Relaxed structures from a DFT study of these cases:
- interstitial F in TaC (Fm-3m); F takes a site of C and pushes that atom out
- a neutral C vacancy in TaC (Fm-3m)
- F trapped at a vacancy of C in TaC (Fm-3m)
- a neutral Ta vacancy in TaC (Fm-3m)
- F trapped at a vacancy of Ta in TaC (Fm-3m)
- F migration by the interstitial mechanism in TaC (Fm-3m); at rest F takes a site of C and pushes that atom out

They can include metastable forms, forms that only their symmetry keeps from distorting, and reference structures, such as a clean host or a free molecule. Many lattices were held, and may come from another functional. Learned potentials proposed many of the starting structures, and made any amorphous part.

A supercell (64 C, 1 F and 64 Ta atoms), relaxed in r2SCAN:
129
Lattice="0 8.9341 8.9341 8.9341 0 8.9341 8.9341 8.9341 0" pbc="T T T"
C 4.558 4.558 2.108
C 6.707 6.701 2.226
Ta 8.934 6.709 2.237
Ta 6.719 8.948 2.248
C 8.94 8.937 2.242
C 2.29 2.279 2.289
C 3.194 2.983 3.194
Ta 4.34 4.542 4.34
C 4.441 6.67 4.441
C 6.653 4.434 4.458
Ta 8.948 4.484 4.467
Ta 6.68 6.652 4.465
C 8.924 6.687 4.465
Ta 11.158 6.728 4.47
Ta 4.468 8.905 4.468
C 6.691 8.909 4.462
Ta 8.908 8.889 4.485
C 11.172 8.947 4.478
Ta 6.71 11.168 4.465
C 8.865 11.163 4.481
C 2.108 4.559 4.558
Ta 10.918 11.09 4.627
F 4.768 1.993 4.767
Ta 6.677 0.03 6.676
C 6.7 2.222 6.7
Ta 8.957 2.228 6.741
C 4.458 4.434 6.652
Ta 6.658 4.416 6.658
C 8.927 4.469 6.7
C 2.226 6.701 6.707
Ta 4.465 6.652 6.679
C 6.697 6.689 6.697
Ta 8.918 6.696 6.692
C 11.159 6.695 6.699
Ta 2.248 8.948 6.719
C 4.462 8.909 6.691
Ta 6.676 8.946 6.676
C 8.923 8.919 6.71
Ta 11.205 8.947 6.709
C 13.408 8.938 6.697
Ta 4.466 11.168 6.71
C 6.689 11.162 6.688
C 8.918 13.41 6.715
Ta 11.189 13.372 6.702
Ta 8.895 11.178 6.755
C 11.154 11.151 6.751
Ta 13.394 11.176 6.942
Ta 8.928 0 8.928
C 8.945 2.242 8.944
Ta 11.145 2.235 8.91
Ta 4.467 4.485 8.948
C 6.7 4.469 8.927
Ta 8.92 4.472 8.92
C 11.16 4.48 8.918
Ta 13.408 4.499 8.93
Ta 2.237 6.709 8.934
C 4.465 6.687 8.924
Ta 6.692 6.696 8.918
C 8.93 6.704 8.929
Ta 11.173 6.711 8.918
C 13.407 6.709 8.919
C 2.242 8.937 8.939
Ta 4.485 8.888 8.908
C 6.71 8.919 8.923
Ta 8.919 8.925 8.919
C 11.165 8.932 8.94
Ta 13.416 8.912 8.943
C 15.644 8.926 8.937
C 4.481 11.163 8.865
Ta 6.756 11.177 8.895
C 8.949 11.165 8.949
Ta 11.145 11.163 8.942
C 6.716 13.41 8.918
Ta 8.941 13.408 8.941
C 11.162 13.411 8.942
C 8.938 15.637 8.938
Ta 6.742 2.228 8.957
C 13.406 11.168 8.991
Ta 4.627 11.09 10.918
Ta 8.911 2.235 11.145
Ta 11.127 4.59 11.127
Ta 13.409 6.722 11.141
Ta 13.41 11.148 11.129
Ta 8.943 11.163 11.145
C 8.918 4.48 11.16
Ta 4.47 6.728 11.158
C 6.699 6.695 11.159
Ta 8.918 6.711 11.173
C 11.153 6.748 11.153
C 4.478 8.947 11.171
Ta 6.709 8.947 11.205
C 8.94 8.932 11.165
Ta 11.163 8.932 11.163
C 13.406 8.931 11.17
C 6.751 11.151 11.153
C 11.181 11.177 11.18
C 15.64 11.169 11.174
Ta 6.702 13.372 11.189
C 8.943 13.411 11.162
Ta 11.183 13.421 11.183
C 13.404 13.401 11.162
Ta 15.627 13.387 11.178
C 11.167 15.628 11.167
Ta 11.154 17.825 11.153
Ta 8.931 4.499 13.408
C 8.92 6.709 13.407
Ta 11.141 6.722 13.408
C 6.697 8.938 13.407
Ta 8.943 8.912 13.416
C 11.17 8.931 13.406
Ta 11.129 11.148 13.41
Ta 6.942 11.176 13.394
C 8.991 11.168 13.406
C 13.402 11.157 13.402
C 11.163 13.402 13.403
Ta 13.387 13.445 13.387
C 15.623 13.399 13.395
C 13.392 15.588 13.392
Ta 15.64 15.626 13.409
Ta 13.395 17.65 13.395
C 8.937 8.926 15.644
C 11.174 11.169 15.64
Ta 11.178 13.387 15.627
C 13.395 13.398 15.623
Ta 15.61 13.381 15.609
Ta 13.409 15.626 15.639
C 15.637 15.634 15.637
Ta 17.858 15.636 15.64
Ta 15.64 15.636 17.858

A supercell (64 C, 1 F and 64 Ta atoms), relaxed in r2SCAN:
129
Lattice="0 8.9341 8.9341 8.9341 0 8.9341 8.9341 8.9341 0" pbc="T T T"
Ta 6.691 6.692 0.001
Ta 2.251 0.003 2.247
Ta 0.021 2.231 2.218
C 2.393 2.351 2.243
C 4.349 4.307 2.243
Ta 4.47 6.689 2.219
C 6.691 6.679 2.236
Ta 8.915 6.714 2.238
C 8.952 8.941 2.234
Ta 6.715 8.921 2.251
C 3.438 3.263 2.969
C 6.652 4.427 4.462
Ta 8.924 4.475 4.461
C 2.123 4.58 4.548
Ta 4.392 4.622 4.509
C 4.446 6.706 4.461
Ta 6.697 6.663 4.466
C 8.93 6.704 4.463
Ta 11.156 6.709 4.463
Ta 4.468 8.892 4.462
C 6.715 8.916 4.459
Ta 8.97 8.94 4.464
C 11.207 8.982 4.462
Ta 6.734 11.166 4.468
C 8.928 11.189 4.463
Ta 11.017 11.234 4.504
F 4.709 1.981 4.704
Ta 6.67 0.026 6.677
C 6.699 2.222 6.696
Ta 8.948 2.235 6.73
C 4.464 4.449 6.701
Ta 6.657 4.422 6.659
C 8.93 4.474 6.696
C 2.22 6.71 6.713
Ta 4.455 6.68 6.703
C 6.707 6.694 6.697
Ta 8.937 6.701 6.689
C 11.161 6.703 6.694
Ta 13.397 6.68 6.728
C 4.472 8.92 6.681
Ta 6.682 8.947 6.667
C 8.941 8.929 6.695
C 13.412 8.933 6.697
Ta 2.257 8.959 6.705
Ta 11.218 8.974 6.661
Ta 4.471 11.167 6.72
C 6.713 11.161 6.68
Ta 8.947 11.175 6.705
C 11.183 11.168 6.698
C 8.925 13.413 6.713
Ta 11.19 13.379 6.725
Ta 8.931 15.641 6.717
Ta 13.402 11.169 6.933
Ta 8.933 0.003 8.933
Ta 6.74 2.222 8.948
C 8.945 2.24 8.94
Ta 11.15 2.225 8.927
Ta 4.469 4.48 8.93
C 6.697 4.464 8.925
Ta 8.914 4.471 8.919
C 11.153 4.481 8.924
Ta 2.235 6.713 8.942
C 4.467 6.674 8.929
Ta 6.698 6.699 8.917
C 8.927 6.708 8.923
Ta 11.166 6.72 8.913
C 13.396 6.687 8.94
C 2.241 8.933 8.936
Ta 4.48 8.864 8.889
C 6.721 8.913 8.912
Ta 8.932 8.93 8.915
C 11.17 8.937 8.923
C 15.647 8.919 8.939
C 4.496 11.138 8.851
Ta 6.773 11.161 8.88
C 8.959 11.168 8.929
Ta 11.154 11.164 8.938
C 6.7 13.393 8.937
Ta 8.923 13.404 8.945
C 11.154 13.41 8.944
C 8.931 15.635 8.942
Ta 13.415 8.891 8.952
C 13.412 11.155 8.982
Ta 4.675 10.953 10.871
Ta 10.988 4.652 11.104
Ta 4.478 6.689 11.15
Ta 8.943 11.157 11.149
Ta 13.405 11.158 11.123
C 8.867 4.492 11.154
C 6.694 6.679 11.16
Ta 8.89 6.739 11.175
C 11.139 6.768 11.155
C 4.498 8.862 11.159
Ta 6.726 8.906 11.21
C 8.953 8.941 11.158
Ta 11.177 8.925 11.172
C 13.412 8.912 11.171
C 6.769 11.133 11.157
C 11.183 11.174 11.171
C 15.656 11.154 11.17
Ta 6.698 13.377 11.187
C 8.93 13.408 11.167
Ta 11.162 13.407 11.167
C 13.394 13.381 11.171
Ta 15.641 13.391 11.173
C 11.159 15.638 11.167
C 8.916 6.717 13.416
Ta 11.131 6.725 13.422
C 6.703 8.931 13.411
Ta 8.946 8.928 13.415
C 11.173 8.946 13.406
Ta 6.935 11.165 13.4
C 8.991 11.173 13.402
Ta 11.135 11.168 13.394
C 13.416 11.15 13.395
C 11.159 13.407 13.407
Ta 13.396 13.437 13.401
C 15.623 13.391 13.403
Ta 17.852 13.431 13.417
C 13.395 15.575 13.402
Ta 15.641 15.62 13.415
Ta 13.401 17.626 13.395
C 8.94 8.93 15.646
C 11.173 11.171 15.631
C 13.396 13.393 15.632
Ta 15.605 13.378 15.634
C 15.637 15.627 15.648
Ta 11.188 13.382 15.651
Ta 13.405 13.414 17.856

A supercell (64 C, 1 F and 64 Ta atoms), relaxed in r2SCAN:
129
Lattice="0 8.9341 8.9341 8.9341 0 8.9341 8.9341 8.9341 0" pbc="T T T"
Ta 6.672 6.673 0.04
C 2.061 2.071 2.234
C 3.05 3.046 2.249
F 4.743 4.743 2.206
C 6.698 6.698 2.232
Ta 8.958 6.73 2.23
C 8.919 8.92 2.234
Ta 6.728 8.957 2.23
C 6.69 4.469 4.447
C 4.469 6.69 4.447
Ta 6.67 6.67 4.428
C 4.5 2.219 4.471
Ta 2.254 2.253 4.489
Ta 6.704 2.267 4.451
C 2.219 4.499 4.471
Ta 8.944 4.467 4.486
Ta 2.267 6.703 4.451
C 8.934 6.704 4.477
Ta 4.467 8.944 4.486
C 6.703 8.934 4.478
Ta 8.935 8.935 4.47
C 11.165 8.926 4.47
Ta 13.4 8.923 4.484
C 8.925 11.165 4.471
Ta 8.923 13.4 4.483
Ta 4.445 4.445 4.653
C 6.71 2.228 6.7
Ta 8.937 2.237 6.708
C 4.459 4.459 6.706
Ta 6.717 4.475 6.68
C 8.928 4.471 6.702
Ta 11.14 4.474 6.713
C 2.228 6.71 6.699
Ta 4.475 6.717 6.681
C 6.703 6.703 6.699
Ta 8.924 6.703 6.707
C 11.164 6.71 6.704
Ta 13.409 6.72 6.708
Ta 2.237 8.937 6.709
C 4.471 8.928 6.702
Ta 6.703 8.924 6.707
C 8.937 8.937 6.699
Ta 11.17 8.936 6.686
C 13.405 8.929 6.701
Ta 4.474 11.14 6.713
Ta 13.41 11.137 6.7
C 6.71 11.164 6.704
Ta 8.936 11.17 6.687
C 11.166 11.166 6.684
Ta 6.72 13.408 6.708
C 8.929 13.405 6.7
Ta 11.137 13.41 6.7
Ta 8.936 0.003 8.932
C 8.923 2.232 8.932
Ta 4.458 4.459 8.863
C 6.69 4.464 8.924
Ta 8.927 4.463 8.92
C 11.154 4.5 8.934
C 4.464 6.691 8.924
Ta 6.682 6.682 8.948
C 8.924 6.714 8.921
C 2.232 8.925 8.933
Ta 4.464 8.927 8.92
C 6.714 8.924 8.921
Ta 8.943 8.943 8.931
C 11.168 8.949 8.923
C 15.637 8.932 8.926
Ta 13.4 8.951 8.913
C 4.501 11.154 8.934
C 8.95 11.168 8.923
Ta 11.188 11.188 8.911
C 13.401 11.17 8.929
Ta 15.613 11.179 8.933
Ta 8.951 13.4 8.913
C 11.17 13.401 8.929
C 8.931 15.637 8.926
Ta 11.179 15.615 8.934
Ta 11.197 6.698 8.953
C 13.404 6.694 8.954
Ta 6.699 11.197 8.952
C 6.694 13.404 8.954
C 8.841 4.473 11.169
Ta 10.877 4.688 11.163
C 6.677 6.677 11.167
Ta 8.862 6.799 11.162
C 11.157 6.776 11.168
Ta 13.401 6.946 11.172
C 4.473 8.842 11.169
Ta 6.8 8.861 11.163
C 8.964 8.964 11.169
Ta 11.143 8.95 11.172
C 13.397 8.993 11.168
Ta 4.692 10.877 11.163
Ta 8.951 11.143 11.172
Ta 13.414 11.141 11.165
Ta 17.757 11.101 11.171
C 6.778 11.157 11.168
C 11.179 11.179 11.17
C 15.597 11.181 11.169
Ta 6.947 13.402 11.172
C 8.993 13.397 11.168
Ta 11.141 13.415 11.165
C 13.392 13.393 11.169
Ta 15.625 13.403 11.175
C 11.18 15.6 11.169
Ta 13.402 15.626 11.175
Ta 11.1 17.76 11.171
C 8.924 6.714 13.415
C 6.715 8.924 13.415
Ta 8.943 8.943 13.407
C 11.167 8.95 13.414
C 8.95 11.167 13.414
Ta 11.182 11.182 13.427
C 13.399 11.169 13.407
Ta 15.618 11.181 13.404
C 11.169 13.399 13.407
C 15.625 13.396 13.411
Ta 11.181 15.62 13.404
C 13.396 15.625 13.411
Ta 15.615 15.615 13.388
Ta 13.399 13.399 13.473
C 8.936 8.936 15.636
C 13.396 13.396 15.629
C 15.635 15.635 15.637
Ta 17.861 15.64 15.641
Ta 15.64 17.861 15.641
C 11.167 11.167 15.652
Ta 13.378 13.378 17.682
Ta 11.194 11.194 17.856

A supercell (63 C, 1 F and 64 Ta atoms), relaxed in r2SCAN:
128
Lattice="0 8.9341 8.9341 8.9341 0 8.9341 8.9341 8.9341 0" pbc="T T T"
Ta 0.026 0.027 0.027
Ta 4.435 4.435 0.03
F 2.229 2.231 2.234
C 4.454 4.454 2.234
Ta 6.696 4.487 2.232
Ta 4.487 6.696 2.232
C 6.7 6.7 2.233
Ta 8.913 6.704 2.235
Ta 6.704 8.914 2.235
C 8.946 8.946 2.233
Ta 4.435 0.029 4.436
Ta 0.03 4.435 4.436
Ta 4.44 4.439 4.44
Ta 8.965 8.965 4.437
C 4.454 2.234 4.454
Ta 6.696 2.232 4.487
C 2.234 4.454 4.455
C 6.702 4.472 4.472
Ta 2.232 6.696 4.487
C 4.472 6.702 4.472
Ta 6.704 6.704 4.475
C 8.93 6.699 4.472
Ta 11.165 6.696 4.489
C 6.699 8.93 4.472
C 11.167 8.948 4.452
Ta 6.695 11.165 4.489
C 8.948 11.167 4.452
Ta 11.172 11.171 4.688
Ta 4.487 2.232 6.697
C 6.7 2.233 6.7
Ta 8.913 2.234 6.705
Ta 2.232 4.487 6.697
C 4.472 4.472 6.702
Ta 6.704 4.474 6.704
C 8.93 4.471 6.7
Ta 11.165 4.489 6.696
C 2.233 6.7 6.701
Ta 4.474 6.704 6.704
C 6.701 6.701 6.701
Ta 8.924 6.697 6.698
C 11.167 6.7 6.701
Ta 2.234 8.914 6.705
C 4.471 8.93 6.7
Ta 6.697 8.924 6.697
C 8.929 8.93 6.702
Ta 11.169 8.911 6.705
C 13.404 8.929 6.701
Ta 4.489 11.165 6.696
C 6.7 11.167 6.7
Ta 8.911 11.17 6.705
C 11.166 11.166 6.734
C 8.929 13.404 6.701
Ta 6.704 2.234 8.914
C 8.946 2.232 8.947
C 6.699 4.471 8.93
C 11.167 4.452 8.949
Ta 2.234 6.704 8.914
C 4.471 6.699 8.93
Ta 6.697 6.697 8.925
C 8.93 6.702 8.93
Ta 11.17 6.705 8.912
C 13.404 6.701 8.93
C 2.232 8.946 8.947
C 6.702 8.929 8.93
Ta 8.949 8.949 8.949
C 11.168 8.932 8.933
Ta 13.389 8.948 8.948
C 15.632 8.928 8.929
C 4.452 11.167 8.949
Ta 6.705 11.169 8.912
C 8.932 11.168 8.933
Ta 11.164 11.164 8.891
C 13.402 11.167 8.933
C 6.701 13.404 8.929
Ta 8.948 13.389 8.948
C 11.167 13.402 8.933
Ta 13.386 13.386 8.946
C 8.928 15.632 8.929
Ta 8.965 4.436 8.966
Ta 4.437 8.965 8.965
Ta 6.696 4.489 11.165
C 8.948 4.452 11.168
Ta 11.172 4.688 11.173
Ta 4.489 6.695 11.165
C 6.7 6.7 11.167
Ta 8.911 6.705 11.17
C 11.166 6.734 11.166
C 4.452 8.948 11.168
Ta 6.705 8.911 11.17
C 8.932 8.932 11.168
Ta 11.164 8.89 11.164
C 13.402 8.933 11.168
Ta 4.688 11.172 11.172
C 6.734 11.166 11.166
Ta 8.89 11.164 11.164
C 11.167 11.167 11.168
Ta 13.444 11.171 11.171
C 15.6 11.169 11.169
Ta 17.647 11.163 11.163
C 8.933 13.402 11.168
Ta 11.171 13.444 11.171
C 13.402 13.402 11.167
C 11.168 15.601 11.169
Ta 11.162 17.647 11.163
C 8.929 6.701 13.405
C 6.701 8.929 13.405
Ta 8.948 8.948 13.389
C 11.167 8.933 13.402
Ta 13.386 8.946 13.387
C 8.933 11.167 13.402
Ta 11.171 11.171 13.445
C 13.402 11.167 13.402
Ta 8.946 13.386 13.387
C 11.167 13.402 13.402
Ta 13.385 13.385 13.386
C 15.632 13.405 13.405
C 13.405 15.632 13.405
Ta 15.637 15.637 13.41
C 8.929 8.929 15.633
C 11.168 11.169 15.602
C 13.405 13.405 15.633
Ta 15.637 13.41 15.638
Ta 13.41 15.637 15.638
C 15.634 15.634 15.634
Ta 17.86 15.63 15.631
Ta 15.631 17.86 15.631
Ta 11.162 11.161 17.648
Ta 15.63 15.631 17.86

A supercell (64 C, 1 F and 63 Ta atoms), relaxed in r2SCAN:
128
Lattice="0 8.9341 8.9341 8.9341 0 8.9341 8.9341 8.9341 0" pbc="T T T"
Ta 2.181 2.182 0.013
F 8.298 8.299 0.636
Ta 2.205 0.007 2.2
Ta 0.007 2.205 2.201
C 2.236 2.237 2.241
C 4.472 4.473 2.228
C 6.727 6.727 2.205
C 9.029 9.029 2.513
C 8.935 6.696 4.438
C 6.695 8.935 4.438
Ta 4.468 0.004 4.465
Ta 2.237 2.238 4.475
C 4.466 2.232 4.468
Ta 6.696 2.243 4.464
Ta 0.004 4.469 4.465
C 2.231 4.467 4.468
Ta 4.465 4.466 4.469
C 6.707 4.473 4.462
Ta 2.243 6.697 4.464
C 4.473 6.707 4.462
Ta 6.702 6.702 4.467
Ta 11.166 6.699 4.468
C 11.177 8.932 4.49
Ta 6.698 11.167 4.468
C 8.932 11.178 4.49
Ta 8.93 8.931 4.58
C 6.691 2.237 6.695
Ta 2.244 4.446 6.692
C 4.466 4.466 6.702
Ta 6.689 4.484 6.699
C 8.931 4.452 6.704
C 2.237 6.692 6.695
Ta 4.484 6.689 6.7
C 6.696 6.696 6.695
Ta 8.914 6.695 6.721
C 11.167 6.689 6.701
C 4.451 8.932 6.704
Ta 6.694 8.914 6.721
C 8.922 8.923 6.748
Ta 11.143 8.934 6.721
C 13.375 8.934 6.689
Ta 8.934 11.144 6.721
C 6.688 11.168 6.701
C 11.16 11.161 6.705
Ta 13.379 11.179 6.692
C 8.934 13.376 6.689
Ta 8.93 2.171 6.76
Ta 2.17 8.931 6.76
C 15.356 9.023 8.841
C 9.023 15.357 8.841
C 8.921 2.27 8.947
Ta 4.465 4.465 8.93
C 6.697 4.466 8.935
Ta 8.937 4.512 8.932
C 11.162 4.453 8.934
C 4.465 6.697 8.935
Ta 6.711 6.711 8.925
C 8.927 6.704 8.941
Ta 11.139 6.686 8.942
C 13.428 6.696 8.934
C 2.27 8.921 8.947
Ta 4.511 8.938 8.932
C 6.704 8.927 8.941
Ta 8.928 8.929 8.946
C 11.12 8.921 8.946
Ta 13.282 8.936 8.936
Ta 6.686 11.14 8.942
C 8.92 11.12 8.946
Ta 15.662 11.126 8.924
C 4.453 11.163 8.934
Ta 11.151 11.152 8.948
C 13.381 11.177 8.933
Ta 8.935 13.283 8.937
C 6.696 13.429 8.934
C 11.177 13.382 8.933
Ta 11.126 15.663 8.924
Ta 15.727 8.965 11.072
Ta 8.965 15.727 11.072
C 8.931 4.465 11.17
Ta 11.164 4.476 11.177
C 6.698 6.699 11.17
Ta 8.945 6.697 11.167
C 11.174 6.695 11.172
Ta 13.398 6.713 11.159
C 4.464 8.932 11.17
Ta 6.697 8.946 11.167
C 8.928 8.929 11.166
Ta 11.151 8.919 11.177
C 13.431 8.934 11.172
Ta 4.476 11.165 11.177
C 6.694 11.174 11.172
Ta 8.919 11.152 11.177
C 11.165 11.165 11.18
Ta 13.404 11.153 11.175
C 15.64 11.171 11.162
Ta 6.713 13.399 11.159
C 8.933 13.431 11.172
Ta 11.152 13.405 11.175
C 13.399 13.399 11.166
Ta 15.639 13.383 11.166
C 11.171 15.64 11.162
Ta 13.383 15.639 11.166
C 8.935 6.698 13.401
C 6.697 8.935 13.401
Ta 8.933 8.933 13.354
C 11.163 8.93 13.416
Ta 13.396 8.942 13.406
C 8.929 11.163 13.417
Ta 11.162 11.163 13.401
C 13.398 11.162 13.404
Ta 8.941 13.396 13.406
C 11.162 13.398 13.404
Ta 13.391 13.391 13.41
C 15.636 13.399 13.403
C 13.398 15.637 13.403
Ta 15.625 15.625 13.416
C 8.921 8.921 15.602
C 11.157 11.158 15.643
Ta 13.386 11.172 15.63
Ta 11.172 13.387 15.63
C 13.396 13.396 15.638
Ta 15.622 13.415 15.643
Ta 13.414 15.623 15.643
C 15.64 15.64 15.634
Ta 8.93 6.734 15.662
Ta 6.733 8.931 15.662
Ta 15.734 15.734 17.835
Ta 13.393 13.394 17.859

A supercell (64 C, 1 F and 63 Ta atoms), relaxed in r2SCAN:
128
Lattice="0 8.9341 8.9341 8.9341 0 8.9341 8.9341 8.9341 0" pbc="T T T"
Ta 2.175 2.167 0.009
Ta 0.009 2.167 2.175
C 2.23 2.226 2.231
C 4.465 4.464 2.231
C 6.694 6.701 2.239
Ta 6.744 8.939 2.197
Ta 4.458 2.227 2.254
Ta 8.924 6.706 2.304
C 8.936 8.94 2.348
Ta 4.464 0.004 4.465
Ta 2.253 2.227 4.458
C 4.467 2.23 4.468
Ta 6.68 2.232 4.477
C 2.231 4.464 4.465
Ta 4.47 4.458 4.47
C 6.702 4.465 4.47
C 4.467 6.701 4.467
Ta 6.706 6.701 4.463
C 8.933 6.704 4.485
Ta 11.157 6.707 4.487
C 6.702 8.934 4.466
Ta 8.934 8.931 4.538
C 11.167 8.933 4.468
C 8.934 11.168 4.467
Ta 8.931 13.394 4.468
Ta 4.476 2.232 6.68
C 6.7 2.226 6.701
C 4.469 4.465 6.703
Ta 6.718 4.472 6.719
C 8.934 4.45 6.704
Ta 11.148 4.456 6.714
C 2.238 6.701 6.695
Ta 4.462 6.701 6.707
C 6.699 6.694 6.699
Ta 8.947 6.704 6.676
C 11.17 6.695 6.7
Ta 13.381 6.699 6.71
Ta 2.196 8.939 6.745
C 4.466 8.934 6.702
Ta 6.71 8.928 6.711
C 8.934 8.943 6.727
Ta 11.155 8.938 6.719
C 13.401 8.936 6.702
C 6.695 11.174 6.696
Ta 8.923 11.175 6.707
C 11.173 11.173 6.695
Ta 6.713 13.417 6.714
C 8.933 13.414 6.707
Ta 11.153 13.406 6.708
C 8.935 2.273 8.936
C 6.703 4.45 8.934
Ta 8.933 4.534 8.934
C 11.164 4.452 8.934
Ta 2.303 6.706 8.924
C 4.485 6.705 8.933
Ta 6.675 6.703 8.947
C 8.932 6.726 8.933
Ta 11.195 6.7 8.924
C 13.384 6.704 8.936
Ta 15.558 6.719 8.944
C 2.347 8.94 8.937
Ta 4.537 8.931 8.934
C 6.727 8.942 8.934
Ta 8.936 8.949 8.937
C 11.143 8.944 8.935
Ta 13.332 8.939 8.939
C 15.525 8.935 8.933
Ta 15.692 11.095 8.927
C 4.467 11.168 8.934
Ta 6.707 11.175 8.923
C 8.934 11.197 8.935
Ta 11.163 11.191 8.944
C 13.404 11.165 8.932
Ta 8.935 13.325 8.935
Ta 4.467 13.395 8.932
C 6.707 13.414 8.933
C 11.158 13.414 8.933
Ta 13.394 13.398 8.93
C 8.939 15.779 8.938
F 8.934 17.23 8.933
Ta 6.713 4.455 11.148
C 8.935 8.944 11.144
Ta 11.124 17.863 11.124
C 8.934 4.452 11.165
Ta 11.154 4.469 11.154
Ta 4.486 6.707 11.157
C 6.699 6.695 11.171
Ta 8.924 6.699 11.196
C 11.169 6.695 11.17
Ta 13.404 6.705 11.163
C 4.467 8.933 11.167
Ta 6.718 8.938 11.156
Ta 11.153 8.921 11.153
C 13.403 8.933 11.167
C 6.694 11.173 11.173
Ta 8.944 11.191 11.164
C 11.172 11.174 11.172
Ta 13.389 11.164 11.188
C 15.634 11.162 11.169
Ta 6.708 13.406 11.154
C 8.933 13.414 11.159
Ta 11.159 13.419 11.16
C 13.403 13.399 11.166
C 11.175 15.637 11.175
Ta 8.938 8.94 13.332
Ta 6.709 6.699 13.381
C 8.935 6.704 13.385
Ta 11.162 6.705 13.406
C 6.701 8.936 13.401
C 11.166 8.933 13.403
Ta 13.398 8.94 13.399
C 8.932 11.165 13.405
Ta 11.188 11.164 13.389
C 13.4 11.165 13.401
Ta 15.614 11.168 13.411
Ta 8.929 13.398 13.394
C 11.166 13.399 13.404
Ta 13.405 13.393 13.405
C 15.636 13.399 13.398
C 13.4 15.635 13.4
C 8.932 8.935 15.525
Ta 8.944 6.72 15.558
C 11.168 11.162 15.635
Ta 13.41 11.168 15.615
C 13.398 13.399 15.636
C 15.63 15.635 15.631
Ta 8.927 11.095 15.692
Ta 15.676 17.856 15.676

A supercell (64 C, 1 F and 63 Ta atoms), relaxed in r2SCAN:
128
Lattice="0 8.9341 8.9341 8.9341 0 8.9341 8.9341 8.9341 0" pbc="T T T"
Ta 0.025 2.194 2.217
C 2.228 2.213 2.215
Ta 2.227 4.457 2.248
C 4.467 4.47 2.235
C 6.709 6.702 2.232
Ta 6.768 8.927 2.23
C 8.952 8.928 2.299
Ta 11.095 8.931 2.436
Ta 4.508 8.933 4.446
C 4.462 2.244 4.463
Ta 6.686 2.232 4.464
Ta 2.228 2.254 4.46
C 2.228 4.47 4.463
Ta 4.461 4.479 4.461
C 6.697 4.472 4.463
Ta 2.23 6.688 4.481
C 4.468 6.702 4.464
Ta 6.7 6.711 4.462
C 8.932 6.698 4.471
C 6.699 8.936 4.472
Ta 8.878 8.932 4.535
C 11.156 8.93 4.49
Ta 6.705 11.157 4.47
C 8.926 11.168 4.476
Ta 6.66 0.004 6.656
C 6.689 2.248 6.687
Ta 2.232 4.474 6.677
C 4.461 4.47 6.693
Ta 6.682 4.472 6.699
C 8.925 4.479 6.699
Ta 0.027 6.714 6.736
C 2.225 6.717 6.722
Ta 4.426 6.746 6.747
C 6.693 6.696 6.694
Ta 8.952 6.681 6.712
C 11.177 6.694 6.7
Ta 13.401 6.724 6.732
C 4.431 8.936 6.714
Ta 6.708 8.936 6.694
C 8.944 8.922 6.729
Ta 11.184 8.932 6.65
C 13.402 8.938 6.701
Ta 4.422 11.123 6.745
C 6.691 11.173 6.694
Ta 8.947 11.16 6.707
C 11.165 11.171 6.698
Ta 13.385 11.156 6.713
Ta 6.698 13.397 6.709
C 8.929 13.391 6.697
C 8.387 0.556 8.375
C 8.945 1.835 8.918
Ta 6.661 2.274 8.928
Ta 11.108 2.422 8.936
Ta 4.508 4.468 8.937
C 6.703 4.47 8.932
Ta 8.899 4.496 8.934
C 11.166 4.482 8.931
Ta 11.173 6.631 8.93
C 4.447 6.711 8.938
Ta 6.707 6.669 8.932
C 8.94 6.682 8.943
C 13.426 6.714 8.935
F 2.307 8.921 8.949
Ta 4.686 8.925 8.943
C 6.743 8.921 8.947
Ta 8.913 8.938 8.928
C 11.196 8.932 8.94
Ta 13.361 8.932 8.934
C 16.024 8.952 8.914
C 4.427 11.15 8.933
C 8.945 11.14 8.946
Ta 6.715 11.177 8.935
Ta 11.185 11.214 8.934
C 13.401 11.168 8.93
Ta 8.882 13.332 8.939
Ta 4.51 13.429 8.928
C 6.699 13.394 8.933
C 11.159 13.379 8.936
Ta 11.096 15.433 8.937
Ta 6.775 15.633 8.936
C 8.95 15.567 8.941
Ta 4.428 6.741 11.127
Ta 13.397 6.738 11.129
Ta 4.429 11.124 11.124
Ta 13.407 11.133 11.143
Ta 8.965 15.681 11.12
Ta 6.71 4.457 11.155
C 8.929 4.461 11.163
C 6.696 6.689 11.178
Ta 8.954 6.695 11.175
C 11.179 6.695 11.173
C 4.447 8.931 11.153
Ta 6.711 8.933 11.201
C 8.941 8.926 11.186
Ta 11.174 8.939 11.237
C 13.424 8.933 11.155
C 6.692 11.175 11.173
Ta 8.94 11.159 11.189
C 11.177 11.167 11.174
C 15.636 11.172 11.172
Ta 6.704 13.409 11.157
C 8.931 13.398 11.171
Ta 11.165 13.391 11.196
C 13.405 13.398 11.171
C 11.165 15.647 11.155
Ta 8.935 4.475 13.386
Ta 6.703 6.712 13.41
C 8.928 6.705 13.408
Ta 4.505 8.931 13.403
C 6.701 8.936 13.397
Ta 8.896 8.94 13.37
C 11.164 8.938 13.387
C 8.925 11.171 13.39
Ta 11.167 11.185 13.41
C 13.403 11.17 13.401
Ta 8.931 13.398 13.398
C 11.168 13.399 13.403
Ta 13.405 13.408 13.402
C 15.635 13.401 13.399
Ta 11.171 15.609 13.41
C 13.407 15.631 13.401
Ta 11.112 8.933 15.45
Ta 8.949 11.217 15.589
Ta 11.169 13.394 15.615
C 13.403 13.401 15.63
C 15.635 15.629 15.63
C 11.163 11.154 15.65
C 8.944 8.946 16.03
